Relaxed structures: amorphous Si25Ge11Te64

A learned potential made each cell by melting and quenching, and DFT then relaxed it at 0 K.

A cell of the glass, with its volume free (11 Ge, 25 Si and 64 Te atoms), relaxed in r2SCAN+rVV10:
100
Lattice="15.2311 0 0 0 15.2311 0 0 0 15.2311" pbc="T T T"
Te 1.571 4.701 0.214
Si 1.193 9.682 0.174
Te 1.309 12.169 0.224
Si 7.021 1.686 0.286
Te 9.382 2.602 0.297
Te 7.098 14.376 0.374
Te 3.382 8.446 0.585
Te 10.266 7.392 0.965
Si 10.569 9.931 1.038
Te 10.547 14.025 1.349
Ge 13.166 13.332 1.727
Te 6.462 6.566 1.942
Ge 14.831 9.071 1.964
Te 5.591 2.713 2.108
Si 10.48 1.211 2.154
Te 4.554 11.815 2.294
Te 2.206 0.19 2.514
Te 12.819 2.15 2.466
Si 0.998 5.762 2.475
Te 8.586 10.451 2.539
Te 13.905 6.698 2.614
Te 12.653 10.599 2.559
Ge 5.869 14.006 2.635
Si 8.5 7.917 2.727
Si 2.64 7.523 2.811
Ge 2.054 12.706 2.901
Si 4.528 0.698 3.211
Te 1.144 3.571 3.769
Si 4.767 7.049 3.802
Te 1.456 9.535 3.826
Te 9.065 1.873 4.147
Te 7.549 13.403 4.517
Te 9.402 7.069 4.924
Te 5.607 9.163 4.869
Ge 12.792 1.915 5.064
Te 11.276 13.65 5.234
Te 4.766 5.2 5.551
Te 14.833 0.429 5.69
Si 10.741 0.849 5.69
Te 4.876 1.223 5.661
Te 14.869 11.87 5.67
Te 3.742 12.445 5.753
Si 0.316 4.324 6.045
Si 5.665 14.103 5.996
Te 13.02 4.308 6.064
Te 0.778 6.784 6.291
Ge 7.485 8.079 6.379
Si 13.424 13.776 6.562
Te 11.426 10.262 7.088
Si 3.074 6.247 7.154
Te 7.592 10.366 7.602
Te 1.375 2.789 7.812
Te 8.38 3.7 7.868
Te 0.184 10.396 7.942
Te 2.574 13.606 7.986
Te 9.965 1.022 8.058
Te 6.799 14.049 8.202
Te 3.972 8.148 8.539
Te 7.825 6.51 8.551
Ge 10.91 3.61 8.726
Si 13.147 11.014 8.74
Si 2.578 4.728 8.849
Te 11.867 6.615 8.904
Si 9.697 10.157 8.95
Te 13.012 13.537 9.033
Si 4.638 13.644 9.403
Te 4.89 4.01 9.5
Si 5.505 6.465 9.694
Si 10.907 8.541 10.189
Te 9.548 12.242 10.377
Te 3.892 0.574 10.46
Te 13.883 2.967 10.543
Te 1.362 6.098 10.625
Te 4.874 11.621 10.879
Te 12.817 10.031 11.004
Te 9.999 3.41 11.367
Ge 7.585 8.873 11.445
Ge 11.733 5.635 11.479
Te 0.434 14.237 11.525
Ge 7.271 12.182 11.733
Si 0.4 4.159 11.919
Te 5.729 7.079 12.099
Te 7.607 14.766 12.072
Te 9.96 7.635 12.337
Si 12.171 2.53 12.361
Si 5.327 0.459 12.559
Te 2.435 2.847 12.568
Te 11.607 0.091 12.663
Te 0.672 9.065 13.02
Ge 1.723 0.402 13.334
Te 6.216 2.713 13.303
Si 13.867 14.414 13.304
Te 13.82 7.39 13.662
Te 7.303 10.437 13.684
Si 14.801 5.062 13.942
Te 10.532 11.254 14.106
Te 3.956 14.634 14.379
Te 12.572 3.953 14.471
Te 13.355 12.104 14.459
Te 14.983 0.608 15.061

A cell of the glass, with its volume free (11 Ge, 25 Si and 64 Te atoms), relaxed in r2SCAN+rVV10:
100
Lattice="15.1828 0 0 0 15.1828 0 0 0 15.1828" pbc="T T T"
Ge 11.846 11.141 0.075
Ge 8.623 4.872 0.156
Ge 14.993 9.625 0.342
Te 2.779 14.341 0.324
Te 12.476 8.548 0.365
Si 5.116 8.88 0.385
Te 14.125 12.071 1.015
Si 6.408 7.079 1.137
Ge 8.469 1.325 1.156
Te 3.676 2.932 1.172
Te 8.917 7.357 1.331
Ge 1.645 7.956 1.409
Te 9.647 11.513 1.375
Si 6.652 14.905 1.37
Si 4.427 0.555 1.626
Te 4.257 10.879 1.684
Te 14.837 6.119 1.796
Te 10.566 0.173 2.149
Te 12.055 3.773 2.197
Te 7.847 3.496 2.364
Te 0.11 1.239 2.726
Te 5.135 6.069 3.114
Si 2.432 2.256 3.269
Te 7.039 13.446 3.421
Te 3.274 8.017 3.576
Si 13.791 2.933 3.798
Si 10.376 10.918 3.753
Te 12.523 9.564 3.924
Te 0.947 11.169 3.88
Te 10.745 5.684 3.992
Te 3.97 0.437 4.106
Si 9.239 14.585 4.139
Ge 0.042 4.807 4.234
Te 8.405 9.53 4.597
Te 12.892 13.714 4.598
Te 2.346 4.037 5.046
Si 13.87 11.427 5.044
Si 10.541 12.863 5.08
Te 2.687 12.3 5.681
Te 8.81 1.099 5.876
Te 12.757 2.277 5.982
Te 7.381 4.755 6.049
Ge 12.023 4.773 6.081
Te 14.185 6.274 6.092
Te 10.113 8.012 6.214
Te 1.459 8.446 6.801
Ge 7.662 14.141 7.132
Te 5.041 2.017 7.249
Te 5.353 9.824 7.254
Te 0.976 0.533 7.417
Si 2.9 10.418 7.402
Si 8.758 6.259 7.451
Te 13.624 11.427 7.541
Te 9.918 12.557 7.452
Te 3.809 6.025 8.043
Ge 5.788 4.343 8.121
Te 10.865 5.145 8.374
Si 15.175 9.637 8.48
Si 3.214 0.844 8.571
Te 4.124 13.681 8.582
Si 5.362 7.854 8.863
Te 12.605 0.022 9.283
Si 7.541 6.961 9.324
Te 7.921 0.175 9.543
Si 14.893 1.117 9.526
Te 1.754 11.077 9.602
Te 14.773 3.637 9.706
Te 14.029 7.722 9.679
Te 9.163 8.636 10.32
Si 5.938 14.082 10.295
Te 7.149 4.696 10.371
Te 6.805 11.682 10.513
Si 3.097 1.278 10.872
Te 11.363 1.889 10.858
Te 12.169 10.913 11.045
Te 4.217 8.207 11.065
Te 0.917 0.111 11.531
Te 3.259 3.636 11.693
Si 13.455 8.895 11.845
Si 0.765 3.803 11.932
Si 5.205 10.362 11.968
Te 9.637 13.275 12.099
Te 5.011 0.329 12.173
Te 0.483 6.172 12.735
Ge 10.795 0.3 12.838
Te 3.335 11.813 12.809
Te 0.355 9.813 12.94
Te 9.472 7.976 13.066
Si 11.698 12.282 13.127
Si 11.999 7.572 13.215
Te 9.013 1.951 13.846
Te 15.136 2.343 13.849
Te 11.935 5.138 13.797
Te 6.734 9.81 13.873
Te 12.926 14.365 13.957
Te 6.156 5.597 14.302
Te 6.774 13.463 14.52
Ge 14.44 4.794 14.592
Te 3.254 7.434 14.573
Si 4.447 12.534 14.953

A cell of the glass, with its volume free (11 Ge, 25 Si and 64 Te atoms), relaxed in r2SCAN+rVV10:
100
Lattice="15.189 0 0 0 15.189 0 0 0 15.189" pbc="T T T"
Si 2.515 13.862 0.402
Te 13.329 5.837 0.619
Ge 7.661 5.928 0.748
Te 4.359 0.407 0.793
Si 15.148 7.458 0.798
Ge 14.33 14.963 0.764
Te 7.656 10.813 0.962
Si 10.681 0.982 1.078
Te 14.622 9.967 1.26
Te 10.74 3.431 1.459
Te 5.362 4.989 1.544
Te 8.405 15.03 1.701
Te 11.596 11.398 1.83
Te 1.762 3.765 2.025
Te 14.494 2.146 2.181
Te 0.923 13.483 2.313
Ge 9.172 12.427 2.408
Te 12.329 0.107 2.748
Te 8.719 7.055 2.823
Te 1.505 7.242 2.786
Si 7.457 9.249 2.951
Te 12.364 6.589 3.307
Ge 1.751 1.177 3.446
Te 4.984 9.24 3.601
Si 14.433 9.739 3.838
Te 7.909 3.271 4.015
Si 7.892 0.786 4.146
Si 14.573 7.426 4.222
Si 12.468 11.032 4.151
Te 5.606 14.985 4.641
Te 4.28 2.239 4.886
Si 8.564 10.032 4.862
Te 8.199 12.53 4.854
Te 1.079 10.745 5.245
Te 13.008 13.208 5.341
Ge 10.884 9.734 5.428
Te 0.476 1.787 5.78
Te 9.593 0.338 5.951
Si 9.453 2.868 6.006
Te 11.46 7.334 6.054
Si 5.256 9.482 6.113
Te 11.845 3.671 6.242
Te 0.362 6.416 6.301
Te 4.626 11.873 6.679
Te 7.595 8.889 6.845
Si 2.69 1.896 6.898
Te 6.242 5.409 6.895
Si 12.891 11.871 7.424
Te 3.686 8.1 7.502
Si 8.057 3.807 7.655
Te 14.911 10.293 7.764
Te 10.626 10.892 7.776
Te 1.3 13.317 8.133
Ge 14.167 7.517 8.308
Te 2.6 3.924 8.432
Te 3.385 15.155 8.4
Te 6.676 1.953 8.725
Si 11.414 3.808 8.751
Ge 5.16 4.1 8.863
Te 9.431 5.279 9.139
Ge 5.06 11.545 9.241
Te 7.38 12.761 9.271
Te 12.608 13.324 9.479
Te 5.128 8.972 9.778
Te 11.01 1.568 9.911
Te 13.453 4.682 9.941
Te 1.174 7.61 9.973
Te 0.271 1.193 10.219
Si 15.015 13.895 10.166
Ge 13.328 10.82 10.565
Te 9.609 8.745 10.756
Te 5.876 5.571 10.917
Te 3.285 12.506 10.994
Ge 13.235 2.288 11.073
Si 7.691 12.462 11.737
Te 4.214 2.033 11.88
Si 11.205 10.386 11.875
Te 14.739 8.171 12.149
Te 14.908 12.317 12.174
Te 6.404 10.366 12.387
Te 10.065 12.596 12.513
Si 5.543 3.973 12.838
Te 10.557 5.267 12.919
Si 9.714 7.616 13.041
Si 4.776 12.231 12.997
Te 0.695 4.528 13.128
Te 6.511 14.052 13.334
Te 1.343 15.034 13.639
Te 13.14 2.433 13.693
Te 7.448 2.53 13.737
Te 11.082 0.485 13.842
Te 3.48 7.411 13.797
Si 0.972 6.986 13.892
Te 7.331 7.598 14.022
Si 3.129 1.563 14.09
Te 11.518 9.096 14.053
Si 4.221 5.067 14.488
Si 2.365 3.65 14.795
Ge 9.079 4.261 14.807
Te 3.412 11.579 15.028

A cell of the glass, with its volume free (11 Ge, 25 Si and 64 Te atoms), relaxed in r2SCAN+rVV10:
100
Lattice="14.9949 0 0 0 14.9949 0 0 0 14.9949" pbc="T T T"
Si 4.208 4.318 0.264
Te 2.298 8.446 0.648
Te 7.458 13.897 0.623
Te 1.749 4.337 0.81
Si 5.273 12.757 0.983
Si 3.455 0.899 1.097
Te 5.535 2.335 1.11
Te 10.6 2.419 1.074
Si 11.833 4.629 1.081
Te 5.532 6.295 1.165
Te 10.225 6.514 1.466
Te 14.478 0.997 1.561
Te 5.751 10.376 1.725
Te 0.454 12.105 1.71
Ge 8.708 11.833 1.848
Te 11.003 13.423 1.913
Si 1.692 2.138 2.035
Ge 12.491 11.146 2.3
Si 1.42 9.929 2.582
Te 3.81 13.941 2.66
Te 13.486 4.708 3.03
Te 14.666 8.249 3.312
Si 10.146 2.977 3.489
Te 9.088 5.285 3.774
Te 10.729 9.492 3.809
Te 13.482 0.692 4.208
Te 8.515 1.226 4.234
Si 12.297 2.936 4.403
Te 4.384 3.657 4.355
Te 3.17 10.107 4.387
Ge 10.104 14.039 4.407
Te 1.949 2.263 4.553
Te 7.819 12.472 4.551
Te 7.118 8.551 4.678
Te 12.851 11.525 4.997
Si 8.858 10.267 5.303
Te 0.372 12.892 5.451
Si 14.256 9.396 5.552
Si 1.275 10.611 6.06
Te 5.715 0.862 6.632
Te 7.426 4.803 6.637
Te 0.805 5.188 6.562
Te 12.728 7.705 6.662
Te 11.953 3.669 6.79
Ge 4.75 4.615 6.779
Si 6.809 7.271 6.815
Te 11.461 14.46 6.788
Te 4.323 7.202 7.101
Ge 9.697 1.398 7.42
Te 5.074 11.301 7.559
Te 0.188 1.168 7.714
Te 9.493 10.316 7.736
Si 14.299 3.533 7.831
Te 7.715 14.451 8.287
Te 2.151 10.745 8.405
Ge 7.679 8.645 8.619
Te 1.173 6.821 8.73
Si 13.969 8.108 8.831
Te 14.278 10.618 8.832
Si 4.721 1.372 8.863
Te 3.628 3.633 8.939
Te 11.546 0.733 9.46
Si 5.958 10.073 9.483
Te 8.111 3.397 9.838
Te 11.078 5.571 9.757
Te 3.274 14.535 9.841
Si 6.784 1.25 9.934
Si 1.135 0.85 10.049
Te 10.057 13.49 10.15
Te 13.7 4.074 10.271
Si 12.473 7.454 10.586
Te 8.376 7.345 10.79
Te 11.444 9.773 10.837
Te 4.303 8.672 10.898
Te 7.273 11.523 11.162
Te 14.674 14.183 11.228
Te 1.298 2.962 11.362
Ge 8.547 2.675 12.313
Si 7.806 9.353 12.307
Te 0.647 10.907 12.271
Te 6.814 0.663 12.385
Te 0.927 6.884 12.371
Te 10.871 1.485 12.692
Si 13.398 6.787 12.694
Te 4.413 4.654 12.75
Ge 9.637 14.04 12.83
Si 5.806 8.332 12.911
Si 11.486 10.322 13.268
Te 3.112 0.5 13.603
Te 12.177 12.654 13.59
Te 12.752 4.539 13.686
Si 6.237 6.112 13.696
Ge 0.431 14.97 13.711
Si 0.579 8.945 13.75
Te 3.941 12.281 13.769
Te 8.456 4.811 13.912
Ge 1.188 12.584 14.225
Te 9.255 9.695 14.361
Ge 4.5 9.725 14.503
Te 13.078 8.601 14.584

A cell of the glass, with its volume free (11 Ge, 25 Si and 64 Te atoms), relaxed in r2SCAN+rVV10:
100
Lattice="15.2418 0 0 0 15.2418 0 0 0 15.2418" pbc="T T T"
Te 7.847 5.099 0.019
Si 1.841 14.021 0.318
Te 1.842 6.206 0.491
Si 6.064 3.406 0.575
Te 1.654 8.966 0.65
Te 7.131 1.114 0.715
Si 7.491 9.67 0.889
Te 4.176 13.438 1.044
Te 13.406 14.762 1.127
Te 13.065 6.942 1.503
Te 5.652 8.012 1.494
Te 9.683 8.602 1.508
Te 7.321 11.891 2.001
Si 0.484 14.664 2.119
Te 1.456 1.737 2.455
Ge 7.936 5.078 2.64
Si 0.408 9.262 2.891
Te 13.595 10.764 2.895
Te 5.499 4.173 2.955
Te 13.729 3.575 3.1
Te 9.652 3.171 3.304
Te 10.164 14.146 3.327
Ge 8.668 7.321 3.518
Te 14.878 6.963 3.591
Si 5.155 8.92 3.789
Ge 9.352 11.538 3.845
Te 4.096 11.211 3.957
Te 1.018 13.598 4.349
Ge 11.625 4.443 4.435
Si 2.051 9.81 4.482
Si 0.228 2.438 4.575
Te 3.199 7.547 4.646
Te 11.055 7.055 4.67
Te 6.656 0.795 4.899
Si 14.462 11.898 4.985
Te 7.234 8.676 5.243
Si 8.728 14.596 5.307
Te 2.166 3.469 5.776
Te 14.199 0.946 6.154
Te 8.105 4.708 6.18
Te 8.133 12.344 6.191
Te 12.374 12.793 6.192
Te 0.761 10.605 6.527
Si 7.823 2.201 6.61
Te 9.948 0.898 6.909
Te 11.754 4.147 7.072
Te 12.793 8.661 7.223
Si 14.005 2.993 7.633
Te 0.774 6.726 7.641
Ge 10.847 6.878 7.601
Si 0.81 4.247 7.794
Te 3.997 9.655 7.784
Te 4.378 5.809 7.873
Te 4.972 13.511 8.234
Ge 6.738 4.972 8.429
Te 6.377 2.401 8.658
Ge 12.567 12.277 8.768
Te 0.986 14.306 9.078
Si 4.319 7.765 9.411
Si 12.808 9.948 9.379
Si 5.019 11.278 9.396
Te 10.301 13.23 9.623
Te 13.59 1.765 9.833
Te 7.358 10.384 9.841
Te 12.799 5.71 9.902
Te 1.68 3.806 10.089
Si 14.493 12.861 10.149
Si 3.293 13.858 10.138
Te 9.77 2.802 10.404
Ge 0.637 6.282 10.372
Te 7.903 6.167 10.463
Te 15.112 10.44 10.492
Si 6.341 8.162 10.561
Te 4.136 0.875 10.935
Si 12.11 3.508 10.916
Te 10.985 9.216 10.978
Te 2.758 7.738 11.359
Te 3.537 11.726 11.444
Te 7.491 0.524 11.72
Si 11.004 14.126 11.871
Ge 12.408 7.28 12.014
Si 9.943 0.99 12.181
Te 13.575 14.299 12.211
Te 5.45 8.438 12.922
Si 12.14 3.822 13.24
Te 14.558 8.162 13.219
Te 6.787 13.516 13.152
Ge 3.915 1.125 13.5
Te 7.791 9.894 13.648
Te 10.89 5.99 13.682
Te 1.426 0.607 13.9
Te 4.376 3.644 13.956
Te 14.542 3.906 13.998
Te 10.099 12.927 13.959
Te 10.894 1.923 14.348
Te 12.097 11.027 14.256
Te 0.936 11.921 14.516
Ge 13.8 12.894 14.579
Si 5.462 14.961 14.734
Si 14.71 6.248 14.915

A cell of the glass, with its volume free (11 Ge, 25 Si and 64 Te atoms), relaxed in r2SCAN+rVV10:
100
Lattice="15.1317 0 0 0 15.1317 0 0 0 15.1317" pbc="T T T"
Te 4.865 0.555 0.031
Te 12.524 10.766 0.005
Te 7.587 12.526 0.748
Te 1.047 13.577 0.873
Te 6.887 3.351 0.998
Si 1.1 7.068 1.07
Te 1.46 9.551 1.201
Te 13.757 6.582 1.305
Si 3.926 9.123 1.255
Te 7.688 8.603 1.397
Te 13.426 2.199 1.483
Te 11.733 12.796 1.823
Te 10.016 0.66 1.884
Te 4.587 6.806 2.084
Te 1.751 3.695 2.199
Ge 6.01 14.541 2.201
Te 10.209 4.865 2.315
Ge 7.607 1.344 2.528
Si 6.985 10.789 2.504
Si 11.296 2.628 2.747
Si 2.264 6.059 2.79
Te 4.509 10.99 2.863
Ge 14.347 4.176 3.005
Te 10.949 8.828 3.365
Ge 13.446 8.094 3.481
Te 14.47 10.489 3.635
Si 12.012 11.118 3.703
Te 4.327 14.989 4.262
Te 4.745 4.075 4.467
Te 8.386 10.969 4.572
Te 7.731 7.004 4.793
Te 13.899 14.759 4.776
Te 8.091 13.815 4.987
Te 7.921 1.903 5.101
Ge 1.684 6.817 5.054
Te 11.529 2.895 5.267
Si 5.398 1.837 5.435
Te 14.251 6.808 5.572
Te 3.219 8.816 5.822
Si 11.93 0.532 6.094
Te 11.578 11.761 6.112
Ge 5.985 5.642 6.195
Si 10.289 13.913 6.272
Te 1.449 1.869 6.584
Te 1.838 12.6 6.576
Ge 0.321 14.663 6.862
Te 11.002 7.825 7.096
Te 2.08 5.347 7.172
Si 8.503 7.344 7.185
Ge 4.159 6.946 7.373
Te 7.064 9.368 7.745
Te 5.363 1.942 7.971
Te 7.644 5.203 8.215
Te 5.578 12.553 8.179
Si 12.513 0.905 8.374
Te 13.24 3.343 8.52
Si 2.903 1.874 8.659
Si 3.16 13 8.678
Te 9.735 13.368 8.74
Te 9.067 2.136 9.096
Te 14.179 14.345 9.077
Si 11.605 7.559 9.532
Te 14.017 6.846 9.594
Si 10.668 0.337 9.732
Ge 11.014 3.678 9.843
Te 4.369 7.209 9.995
Te 2.069 3.795 10.146
Si 6.104 9.029 10.068
Te 2.658 14.994 10.162
Te 2.637 11.121 10.314
Si 5.19 11.23 10.342
Te 9.929 5.944 10.563
Ge 9.282 10.445 10.559
Te 13.294 11.03 10.986
Si 11.404 9.33 11.081
Te 5.501 2.154 11.716
Te 7.805 8.603 11.928
Si 10.872 0.496 12.111
Si 14.162 7.031 12.119
Te 5.972 12.782 12.13
Te 11.85 2.837 12.184
Si 3.256 3.186 12.325
Te 7.177 4.27 12.358
Te 9.669 12.337 12.479
Te 1.159 8.29 12.564
Si 12.143 12.137 12.953
Te 12.013 7.963 13.166
Te 8.63 0.584 13.314
Te 1.461 1.649 13.335
Te 14.727 4.828 13.269
Te 12.868 14.53 13.286
Te 1.975 12.644 13.422
Te 3.84 5.201 13.751
Si 1.556 6.25 14.02
Te 4.845 9.367 14.072
Si 8.452 3.016 14.178
Ge 4.76 12.065 14.446
Si 2.589 14.89 14.58
Te 10.597 4.298 14.694
Te 9.043 10.193 14.692
